Relaxed crystal structures

NaSr2Pd2 (Immm), relaxed in r2SCAN:
{"group": "Immm", "cell": {"a": 4.627, "b": 6.45, "c": 9.028}, "sites": [["Na", "2a", 0, 0, 0], ["Pd", "4h", 0.5, 0.2913, 0], ["Sr", "4j", 0.5, 0, 0.2954]]}

Cs2KPd2 (R-3), relaxed in r2SCAN:
{"group": "R-3", "cell": {"a": 10.374, "c": 19.313}, "sites": [["K", "3a", 0, 0, 0], ["K", "6c", 0, 0, 0.1925], ["Cs", "18f", 0.0865, 0.4041, 0.0728], ["Pd", "18f", 0.3172, 0.2304, 0.1106]]}

Li2BaPd2 (I4/mmm), relaxed in r2SCAN:
{"group": "I4/mmm", "cell": {"a": 4.317, "c": 11.502}, "sites": [["Ba", "2a", 0, 0, 0], ["Li", "4d", 0, 0.5, 0.25], ["Pd", "4e", 0, 0, 0.3838]]}

Ba2CaPd2 (R-3), relaxed in r2SCAN:
{"group": "R-3", "cell": {"a": 9.54, "c": 18.465}, "sites": [["Ca", "3a", 0, 0, 0], ["Ca", "6c", 0, 0, 0.1918], ["Ba", "18f", 0.0811, 0.3991, 0.0727], ["Pd", "18f", 0.3064, 0.2361, 0.1029]]}

Ba2SrPd2 (R-3m), relaxed in r2SCAN:
{"group": "R-3m", "cell": {"a": 4.536, "c": 33.362}, "sites": [["Sr", "3a", 0, 0, 0], ["Pd", "6c", 0, 0, 0.3858], ["Ba", "6c", 0, 0, 0.231]]}

Ba2CaPd2 (P4/mbm), relaxed in r2SCAN:
{"group": "P4/mbm", "cell": {"a": 8.278, "c": 4.606}, "sites": [["Ca", "2a", 0, 0, 0], ["Ba", "4h", 0.1638, 0.6638, 0.5], ["Pd", "4g", 0.372, 0.872, 0]]}

Ba2Pd2In (C2/c), relaxed in r2SCAN:
{"group": "C2/c", "cell": {"a": 10.862, "b": 6.343, "c": 8.448, "beta": 103.72}, "sites": [["Ba", "8f", 0.3531, 0.1419, 0.3555], ["Pd", "8f", 0.1343, 0.1361, 0.0028], ["In", "4e", 0, 0.125, 0.25]]}

Ba2Pd2Pb (C2/c), relaxed in r2SCAN:
{"group": "C2/c", "cell": {"a": 10.845, "b": 6.239, "c": 8.779, "beta": 104.13}, "sites": [["Ba", "8f", 0.3536, 0.15, 0.3562], ["Pd", "8f", 0.1382, 0.1363, -0.0052], ["Pb", "4e", 0, 0.1343, 0.25]]}

Ba2Pd2Sn (C2/c), relaxed in r2SCAN:
{"group": "C2/c", "cell": {"a": 10.634, "b": 6.251, "c": 8.678, "beta": 103.41}, "sites": [["Ba", "8f", 0.3525, 0.1409, 0.3552], ["Pd", "8f", 0.1312, 0.131, -0.0016], ["Sn", "4e", 0, 0.1239, 0.25]]}

Ba2Pd2In (Fdd2), relaxed in r2SCAN:
{"group": "Fdd2", "cell": {"a": 11.042, "b": 16.657, "c": 6.248}, "sites": [["In", "8a", 0, 0, 0], ["Pd", "16b", 0.1664, 0.1218, 0.0115], ["Ba", "16b", 0.1701, 0.0504, 0.5127]]}

Ba2Pd2In (Immm), relaxed in r2SCAN:
{"group": "Immm", "cell": {"a": 4.628, "b": 6.095, "c": 10.082}, "sites": [["In", "2a", 0, 0, 0], ["Pd", "4h", 0.5, 0.2565, 0], ["Ba", "4j", 0.5, 0, 0.3032]]}
